Relaxed structures from a DFT study of Y on S's site in free-standing monolayer 2H-MoS2

They can include metastable forms and reference structures, such as a clean host or a free molecule. Learned potentials proposed many of the starting structures, and made any amorphous part.

A slab (Mo36S71Y, net moment 1 μB), relaxed in HSE06:
108
Lattice="18.902 0 0 -9.451 16.3696 0 0 0 19" pbc="T T F"
S 0 1.818 7.575
S 3.235 1.782 7.656
S 15.686 1.797 7.664
S -1.585 4.583 7.692
S 1.585 4.631 7.659
S -7.852 15.435 7.691
S 4.681 15.434 7.743
S 7.834 15.42 7.668
S 6.322 1.822 7.78
S 9.453 1.82 7.802
S 12.584 1.823 7.78
S 4.747 4.559 7.766
S 7.888 4.552 7.806
S 11.028 4.552 7.812
S 14.17 4.555 7.787
S -3.162 7.27 7.801
S -0.006 7.301 7.765
S 3.165 7.289 7.78
S 6.312 7.283 7.806
S 9.458 7.28 7.822
S 12.6 7.278 7.821
S -4.733 9.999 7.822
S -1.586 10.004 7.804
S 1.572 10.006 7.794
S 4.729 10.004 7.803
S 7.882 10.004 7.813
S 11.027 10.003 7.821
S -6.31 12.724 7.801
S -3.153 12.72 7.804
S -0.009 12.724 7.8
S 3.136 12.718 7.788
S 6.299 12.718 7.782
S 9.455 12.725 7.789
S -4.701 15.438 7.763
S -1.572 15.453 7.793
S 1.557 15.452 7.787
Mo 18.864 0.036 9.134
Mo 1.606 2.735 9.082
Mo 17.325 2.675 9.127
Mo 3.145 0.014 9.249
Mo 6.289 16.366 9.238
Mo 6.298 0.001 9.326
Mo 4.718 2.731 9.294
Mo 7.876 2.728 9.347
Mo 11.03 2.725 9.349
Mo 14.19 2.718 9.304
Mo 0.007 5.439 9.251
Mo 3.151 5.445 9.295
Mo 15.766 5.428 9.321
Mo 6.303 5.457 9.343
Mo -1.577 8.174 9.339
Mo 1.575 8.177 9.328
Mo 4.727 8.184 9.348
Mo -0.004 10.906 9.349
Mo 3.147 10.909 9.345
Mo -4.733 13.643 9.338
Mo -1.581 13.638 9.348
Mo 1.569 13.636 9.34
Mo 4.72 13.638 9.319
Mo -7.891 13.67 9.321
Mo 7.876 13.662 9.306
Mo -0.004 16.367 9.344
Mo 3.143 16.365 9.318
Mo 9.455 5.457 9.363
Mo 12.608 5.451 9.358
Mo 7.879 8.188 9.364
Mo 11.029 8.187 9.372
Mo 14.179 8.176 9.367
Mo -6.306 10.92 9.367
Mo -3.154 10.909 9.36
Mo 6.302 10.919 9.35
Mo 9.45 10.923 9.359
S 3.037 1.826 10.785
S 15.859 1.789 10.79
S -1.498 4.409 10.806
S 1.529 4.439 10.786
S 0.004 7.226 10.848
S -4.762 15.486 10.847
S 4.746 15.472 10.836
S -7.949 15.598 10.804
S 7.905 15.575 10.791
S 6.272 1.822 10.87
S 9.451 1.814 10.895
S 12.63 1.809 10.872
S 4.707 4.534 10.857
S 7.87 4.543 10.9
S 11.035 4.538 10.906
S 14.203 4.517 10.874
S -3.131 7.237 10.889
S 3.14 7.246 10.87
S 6.295 7.271 10.9
S 9.45 7.275 10.916
S 12.609 7.265 10.915
S -4.726 10.003 10.912
S -1.573 9.988 10.898
S 1.573 9.988 10.889
S 4.723 10.005 10.895
S 7.873 10.016 10.907
S 11.022 10.016 10.915
S -3.161 12.739 10.897
S -0.002 12.729 10.893
S 3.154 12.735 10.883
S -6.323 12.768 10.889
S 6.308 12.763 10.873
S 9.441 12.773 10.876
S -1.588 15.464 10.888
S 1.58 15.459 10.883
Y 0.17 1.975 11.425

A slab (Mo36S71Y, charge -1), relaxed in HSE06:
108
Lattice="18.902 0 0 -9.451 16.3696 0 0 0 19" pbc="T T F"
S 0.002 1.82 7.623
S 3.224 1.784 7.706
S 15.683 1.785 7.706
S -1.579 4.627 7.707
S 1.582 4.627 7.707
S -7.808 15.417 7.707
S 7.813 15.417 7.706
S 6.319 1.822 7.826
S 9.453 1.821 7.849
S 12.587 1.822 7.825
S 4.737 4.554 7.817
S 14.168 4.554 7.817
S -3.159 7.289 7.826
S 0.001 7.322 7.795
S 3.163 7.289 7.826
S -1.576 10.017 7.838
S 1.579 10.017 7.837
S 4.729 10.004 7.849
S -6.293 12.717 7.826
S -3.139 12.724 7.838
S 0.002 12.733 7.843
S 3.142 12.724 7.837
S 6.297 12.717 7.825
S 9.453 12.721 7.817
S -4.684 15.438 7.795
S 4.688 15.438 7.794
S -1.561 15.456 7.837
S 1.565 15.457 7.837
S 7.882 4.549 7.852
S 11.024 4.55 7.852
S 6.306 7.279 7.852
S 9.453 7.276 7.861
S 12.6 7.279 7.853
S -4.725 10.004 7.85
S 7.877 10 7.852
S 11.029 10 7.853
Mo 1.588 2.735 9.144
Mo 17.319 2.736 9.145
Mo 9.454 16.358 9.145
Mo 4.713 2.723 9.341
Mo 14.193 2.723 9.34
Mo -3.136 5.447 9.341
Mo 3.14 5.448 9.341
Mo 0.001 5.464 9.283
Mo -7.877 13.658 9.341
Mo 7.88 13.658 9.34
Mo -6.293 16.366 9.283
Mo 6.297 16.367 9.282
Mo 6.305 -0.002 9.368
Mo 9.453 -0.001 9.392
Mo 12.6 -0.001 9.367
Mo 7.875 2.727 9.394
Mo 11.032 2.727 9.394
Mo 6.297 5.454 9.39
Mo 9.453 5.456 9.405
Mo 12.609 5.454 9.39
Mo -4.72 8.184 9.395
Mo -1.573 8.189 9.369
Mo 1.576 8.189 9.368
Mo 4.724 8.184 9.394
Mo 7.877 8.186 9.405
Mo 11.029 8.186 9.405
Mo -6.299 10.918 9.395
Mo -3.147 10.915 9.393
Mo 0.002 10.915 9.39
Mo 3.151 10.915 9.392
Mo 6.302 10.918 9.394
Mo 9.453 10.921 9.39
Mo -4.72 13.641 9.369
Mo -1.572 13.641 9.39
Mo 1.576 13.641 9.389
Mo 4.724 13.641 9.367
S 3.027 1.814 10.826
S 15.88 1.814 10.824
S -1.506 4.442 10.827
S 1.509 4.442 10.825
S -7.932 15.572 10.826
S 7.936 15.573 10.824
S 6.268 1.817 10.915
S 9.453 1.817 10.941
S 12.638 1.817 10.915
S 4.694 4.529 10.902
S 7.867 4.543 10.944
S 11.039 4.542 10.944
S 14.211 4.528 10.902
S -3.129 7.248 10.916
S 0.002 7.241 10.884
S 3.133 7.248 10.915
S 6.292 7.269 10.944
S 12.613 7.269 10.945
S -4.722 10.006 10.942
S -1.571 9.995 10.934
S 1.575 9.995 10.933
S 4.725 10.006 10.941
S 7.878 10.017 10.944
S 11.027 10.016 10.945
S -3.155 12.74 10.934
S 0.002 12.733 10.938
S 3.159 12.74 10.932
S -6.314 12.764 10.916
S 6.317 12.764 10.915
S 9.452 12.771 10.902
S -4.754 15.479 10.884
S -1.582 15.464 10.933
S 1.587 15.464 10.932
S 4.758 15.479 10.882
S 9.453 7.276 10.953
Y 0.007 1.822 11.377

A slab (Mo36S71Y, charge +2, net moment 1 μB), relaxed in rev-vdW-DF2:
108
Lattice="19.0201 0 0 -9.5101 16.4719 0 0 0 19" pbc="T T F"
S 0.003 1.834 7.452
S 3.23 1.823 7.552
S 15.807 1.84 7.562
S -1.605 4.586 7.602
S 1.605 4.634 7.559
S -7.938 15.538 7.593
S 4.731 15.544 7.637
S 7.928 15.527 7.567
S 6.351 1.842 7.676
S 9.51 1.839 7.692
S 12.669 1.844 7.672
S 4.78 4.587 7.661
S 7.939 4.583 7.694
S 11.098 4.585 7.702
S 14.261 4.589 7.69
S -3.185 7.306 7.701
S -0.01 7.328 7.664
S 3.188 7.33 7.665
S 6.356 7.328 7.689
S 9.52 7.326 7.706
S 12.679 7.323 7.712
S -4.767 10.059 7.712
S -1.6 10.059 7.692
S 1.581 10.063 7.677
S 4.764 10.067 7.682
S 7.935 10.065 7.694
S 11.097 10.064 7.708
S -6.356 12.807 7.692
S -3.182 12.803 7.692
S -0.012 12.806 7.683
S 3.162 12.803 7.668
S 6.346 12.802 7.664
S 9.517 12.802 7.678
S -4.752 15.546 7.663
S -1.591 15.558 7.681
S 1.571 15.558 7.672
Mo 1.584 2.734 9.008
Mo -0.034 0.076 9.069
Mo 17.462 2.669 9.056
Mo 3.128 0.03 9.171
Mo 6.325 0.01 9.24
Mo 12.682 0.004 9.227
Mo 15.874 0.017 9.151
Mo 14.287 2.739 9.227
Mo 4.733 2.752 9.22
Mo 0.004 5.45 9.176
Mo 3.178 5.481 9.211
Mo 1.587 8.221 9.236
Mo 3.17 10.978 9.245
Mo 1.583 13.726 9.241
Mo 4.759 13.727 9.223
Mo 7.931 13.751 9.219
Mo 11.074 13.76 9.24
Mo 9.505 0.003 9.251
Mo 11.1 2.748 9.261
Mo 7.921 2.752 9.26
Mo 6.346 5.494 9.255
Mo 9.515 5.494 9.274
Mo 12.684 5.488 9.276
Mo 15.864 5.458 9.253
Mo -1.589 8.218 9.254
Mo 4.761 8.236 9.251
Mo 7.93 8.241 9.269
Mo 11.097 8.238 9.283
Mo 14.265 8.226 9.283
Mo -3.177 10.978 9.269
Mo -0.004 10.972 9.252
Mo 6.347 10.989 9.252
Mo 9.51 10.988 9.266
Mo 12.67 10.99 9.278
Mo -4.772 13.733 9.251
Mo -1.596 13.728 9.253
S 3.033 1.838 10.739
S 15.962 1.8 10.737
S 1.557 4.492 10.734
S -8.011 15.698 10.742
S 7.96 15.663 10.725
S 6.309 1.838 10.807
S 9.509 1.828 10.825
S 12.707 1.822 10.807
S -1.504 4.425 10.769
S 14.281 4.549 10.82
S 4.747 4.571 10.796
S 7.922 4.576 10.834
S 11.098 4.569 10.841
S -3.155 7.288 10.831
S 0.006 7.267 10.785
S 3.169 7.301 10.8
S 6.338 7.323 10.829
S 9.508 7.324 10.847
S -4.758 10.069 10.844
S -1.582 10.052 10.826
S 1.586 10.051 10.811
S 4.756 10.072 10.817
S 7.921 10.078 10.834
S 11.088 10.077 10.848
S -6.365 12.847 10.825
S -3.183 12.822 10.825
S -0.001 12.811 10.814
S 3.177 12.818 10.803
S 6.349 12.841 10.8
S 9.498 12.843 10.81
S -4.808 15.59 10.781
S -1.601 15.564 10.816
S 1.594 15.559 10.807
S 4.792 15.576 10.761
S 12.682 7.315 10.853
Y 0.209 2.262 11.548

A slab (Mo36S71Y, charge +1, net moment 2 μB), relaxed in rev-vdW-DF2:
108
Lattice="19.0201 0 0 -9.5101 16.4719 0 0 0 19" pbc="T T F"
S 0 1.83 7.507
S 3.222 1.823 7.628
S 15.799 1.824 7.628
S -1.605 4.623 7.63
S 1.605 4.624 7.628
S -7.894 15.515 7.629
S 7.894 15.516 7.628
S 4.769 4.584 7.748
S 14.252 4.584 7.748
S -0.001 7.349 7.722
S 9.511 12.796 7.748
S -4.731 15.542 7.722
S 4.73 15.543 7.721
S 6.35 1.842 7.753
S 9.51 1.839 7.775
S 12.67 1.842 7.752
S 7.93 4.581 7.781
S 11.091 4.581 7.781
S -3.185 7.323 7.754
S 3.185 7.324 7.753
S 6.347 7.322 7.781
S 9.511 7.321 7.79
S 12.674 7.322 7.782
S -4.762 10.062 7.777
S -1.591 10.071 7.76
S 1.59 10.071 7.759
S 4.762 10.062 7.775
S 7.928 10.06 7.781
S 11.093 10.06 7.781
S -6.345 12.797 7.754
S -3.169 12.804 7.759
S -0.001 12.811 7.763
S 3.168 12.804 7.758
S 6.345 12.797 7.752
S -1.579 15.559 7.759
S 1.578 15.559 7.758
Mo 0 0.034 9.089
Mo -1.555 2.728 9.09
Mo 1.556 2.728 9.087
Mo 3.147 0.013 9.225
Mo 15.873 0.013 9.225
Mo 0 5.464 9.226
Mo 6.332 0.006 9.312
Mo 9.51 0.003 9.334
Mo 12.687 0.005 9.311
Mo 4.729 2.744 9.294
Mo 7.919 2.748 9.342
Mo 11.102 2.747 9.342
Mo 14.292 2.744 9.293
Mo -3.155 5.468 9.295
Mo 3.156 5.468 9.294
Mo 6.336 5.488 9.343
Mo 12.685 5.488 9.343
Mo -1.586 8.227 9.313
Mo 1.586 8.227 9.312
Mo 4.754 8.229 9.343
Mo 14.267 8.229 9.344
Mo -3.172 10.98 9.335
Mo 0 10.977 9.329
Mo 3.172 10.98 9.334
Mo 6.345 10.986 9.342
Mo 9.51 10.987 9.343
Mo 12.675 10.986 9.344
Mo -4.764 13.73 9.313
Mo -1.589 13.728 9.328
Mo 1.588 13.728 9.328
Mo 4.763 13.73 9.311
Mo -7.937 13.751 9.295
Mo 7.937 13.751 9.293
Mo 9.51 5.491 9.356
Mo 7.925 8.236 9.356
Mo 11.095 8.236 9.357
S 3.025 1.824 10.795
S 15.996 1.824 10.794
S -1.505 4.451 10.797
S 1.507 4.453 10.795
S 0 7.268 10.846
S -4.801 15.583 10.845
S 4.8 15.583 10.844
S -7.992 15.688 10.797
S 7.992 15.687 10.794
S 6.302 1.831 10.883
S 9.51 1.828 10.907
S 12.719 1.83 10.883
S 4.725 4.558 10.877
S 7.916 4.571 10.917
S 11.105 4.571 10.917
S 14.296 4.557 10.878
S -3.151 7.287 10.885
S 3.151 7.287 10.884
S 6.332 7.315 10.917
S 9.51 7.321 10.927
S 12.689 7.315 10.918
S -4.753 10.067 10.908
S -1.583 10.052 10.894
S 1.583 10.052 10.893
S 4.753 10.068 10.907
S 7.925 10.077 10.917
S 11.094 10.077 10.918
S -6.36 12.845 10.885
S -3.181 12.821 10.893
S 0 12.812 10.895
S 3.181 12.821 10.892
S 6.359 12.846 10.883
S 9.509 12.847 10.878
S -1.599 15.562 10.893
S 1.598 15.562 10.892
Y 0.017 1.837 11.493

A slab (Mo36S71Y, net moment 1 μB), relaxed in rev-vdW-DF2:
108
Lattice="19.0201 0 0 -9.5101 16.4719 0 0 0 19" pbc="T T F"
S 0.004 1.832 7.561
S 3.245 1.8 7.641
S 15.795 1.814 7.647
S 1.597 4.656 7.64
S 7.884 15.517 7.647
S -1.592 4.606 7.673
S 4.775 4.587 7.747
S -0.005 7.349 7.742
S -7.902 15.536 7.674
S -4.734 15.539 7.742
S 4.716 15.534 7.724
S 6.359 1.836 7.76
S 9.513 1.834 7.781
S 12.668 1.836 7.76
S 7.937 4.581 7.785
S 11.099 4.581 7.79
S 14.264 4.582 7.768
S -3.179 7.315 7.779
S 3.185 7.334 7.759
S 6.351 7.328 7.785
S 9.518 7.325 7.799
S 12.682 7.323 7.799
S -4.761 10.062 7.799
S -1.595 10.068 7.78
S 1.583 10.071 7.771
S 4.76 10.066 7.781
S 7.932 10.067 7.79
S 11.098 10.066 7.799
S -6.349 12.807 7.779
S -3.173 12.802 7.78
S -0.008 12.807 7.776
S 3.158 12.8 7.765
S 6.339 12.798 7.76
S 9.515 12.807 7.768
S -1.582 15.553 7.771
S 1.569 15.552 7.765
Mo 18.977 0.034 9.138
Mo 17.444 2.691 9.138
Mo 1.608 2.76 9.093
Mo 15.849 -0.001 9.239
Mo 3.161 0.017 9.251
Mo 6.336 0.003 9.326
Mo 9.507 -0.001 9.342
Mo 4.744 2.749 9.297
Mo 7.925 2.747 9.347
Mo 11.102 2.744 9.349
Mo 14.285 2.734 9.306
Mo -3.149 5.462 9.32
Mo 0.01 5.475 9.251
Mo 3.167 5.48 9.296
Mo 6.342 5.492 9.343
Mo -1.585 8.228 9.336
Mo 1.586 8.231 9.325
Mo 4.756 8.235 9.347
Mo -0.003 10.977 9.345
Mo 3.168 10.979 9.342
Mo 6.342 10.988 9.349
Mo -4.762 13.731 9.336
Mo -1.59 13.726 9.345
Mo 1.581 13.724 9.337
Mo 4.751 13.724 9.318
Mo 7.925 13.749 9.306
Mo -7.939 13.759 9.321
Mo 3.166 16.47 9.318
Mo 9.516 5.492 9.362
Mo 12.69 5.485 9.356
Mo -4.749 8.228 9.364
Mo 7.929 8.24 9.362
Mo 11.099 8.238 9.37
Mo -6.344 10.99 9.364
Mo -3.172 10.98 9.357
Mo 9.51 10.992 9.356
S 3.055 1.84 10.811
S 15.965 1.801 10.816
S -1.502 4.439 10.828
S 1.536 4.472 10.811
S -8.002 15.696 10.828
S 7.957 15.67 10.816
S 6.31 1.835 10.89
S 9.511 1.827 10.913
S 12.712 1.822 10.892
S 14.297 4.547 10.894
S 4.735 4.564 10.878
S 7.919 4.573 10.919
S 11.106 4.567 10.924
S -3.147 7.283 10.907
S 0.005 7.274 10.866
S 3.159 7.293 10.89
S 6.335 7.317 10.919
S 9.511 7.321 10.933
S 12.69 7.312 10.932
S -4.754 10.067 10.928
S -1.582 10.053 10.914
S 1.584 10.053 10.906
S 4.753 10.069 10.913
S 7.923 10.079 10.924
S 11.092 10.079 10.932
S -6.361 12.849 10.907
S -3.179 12.821 10.914
S -0.001 12.811 10.909
S 3.174 12.817 10.901
S 6.349 12.843 10.892
S 9.501 12.853 10.894
S -4.793 15.585 10.867
S -1.597 15.562 10.906
S 1.592 15.558 10.901
S 4.781 15.571 10.855
Y 0.176 1.93 11.439

A slab (Mo36S71Y, charge -1), relaxed in rev-vdW-DF2:
108
Lattice="19.0201 0 0 -9.5101 16.4719 0 0 0 19" pbc="T T F"
S 0 1.83 7.602
S 3.234 1.799 7.681
S 15.788 1.8 7.682
S -1.59 4.646 7.681
S 1.59 4.645 7.682
S -7.867 15.518 7.683
S 7.867 15.517 7.681
S 6.354 1.833 7.8
S 9.51 1.832 7.824
S 12.666 1.833 7.799
S 4.763 4.58 7.791
S 7.928 4.577 7.827
S 11.092 4.577 7.827
S 14.258 4.58 7.791
S -3.18 7.332 7.8
S 3.18 7.331 7.8
S 6.343 7.323 7.828
S 9.51 7.321 7.836
S 12.678 7.323 7.827
S 0 7.364 7.767
S -4.757 10.066 7.824
S -1.588 10.078 7.809
S 1.588 10.078 7.809
S 4.757 10.065 7.824
S 7.925 10.063 7.827
S 11.096 10.063 7.828
S -6.336 12.798 7.8
S -3.161 12.803 7.81
S 0 12.811 7.815
S 3.161 12.803 7.809
S 6.336 12.798 7.8
S 9.51 12.803 7.791
S -4.718 15.535 7.768
S 4.718 15.535 7.767
S -1.573 15.553 7.81
S 1.573 15.553 7.809
Mo -1.588 2.749 9.148
Mo 1.59 2.746 9.148
Mo 9.509 16.467 9.148
Mo 3.173 -0.001 9.276
Mo 4.735 2.737 9.336
Mo 14.285 2.737 9.335
Mo -3.153 5.478 9.335
Mo -0.001 5.494 9.276
Mo 3.153 5.477 9.335
Mo -7.928 13.748 9.336
Mo 7.928 13.748 9.335
Mo 6.338 16.47 9.275
Mo 7.92 2.742 9.389
Mo 11.1 2.742 9.388
Mo 6.332 5.486 9.385
Mo 9.51 5.489 9.4
Mo 12.688 5.486 9.384
Mo -4.75 8.233 9.389
Mo -1.584 8.239 9.361
Mo 1.584 8.239 9.361
Mo 4.75 8.233 9.388
Mo 7.923 8.237 9.4
Mo 11.097 8.237 9.4
Mo -6.34 10.987 9.389
Mo -3.168 10.982 9.386
Mo 0 10.982 9.382
Mo 3.168 10.982 9.385
Mo 6.34 10.987 9.388
Mo 9.51 10.991 9.385
Mo -4.752 13.726 9.362
Mo -1.584 13.726 9.382
Mo 1.584 13.726 9.381
Mo 4.752 13.726 9.361
Mo -3.168 16.469 9.361
Mo 0 16.47 9.385
Mo 3.168 16.469 9.36
S 3.042 1.822 10.845
S 15.98 1.822 10.843
S -1.514 4.468 10.845
S 1.513 4.467 10.843
S -7.983 15.673 10.845
S 7.982 15.672 10.844
S 6.304 1.827 10.93
S 12.718 1.827 10.929
S 4.719 4.555 10.917
S 14.301 4.554 10.916
S -3.148 7.291 10.929
S 0 7.283 10.896
S 3.148 7.29 10.929
S -1.582 10.057 10.946
S 1.582 10.056 10.946
S -6.355 12.845 10.93
S -3.177 12.819 10.946
S 0 12.811 10.95
S 3.177 12.819 10.945
S 6.355 12.845 10.929
S 9.51 12.853 10.917
S -4.787 15.576 10.897
S -1.594 15.559 10.946
S 1.595 15.559 10.945
S 4.788 15.576 10.895
S 9.511 1.827 10.955
S 7.913 4.569 10.959
S 11.107 4.569 10.958
S 6.329 7.314 10.959
S 9.51 7.321 10.968
S 12.691 7.313 10.959
S -4.752 10.068 10.955
S 4.752 10.068 10.955
S 7.926 10.08 10.959
S 11.094 10.079 10.959
Y 0.004 1.83 11.398
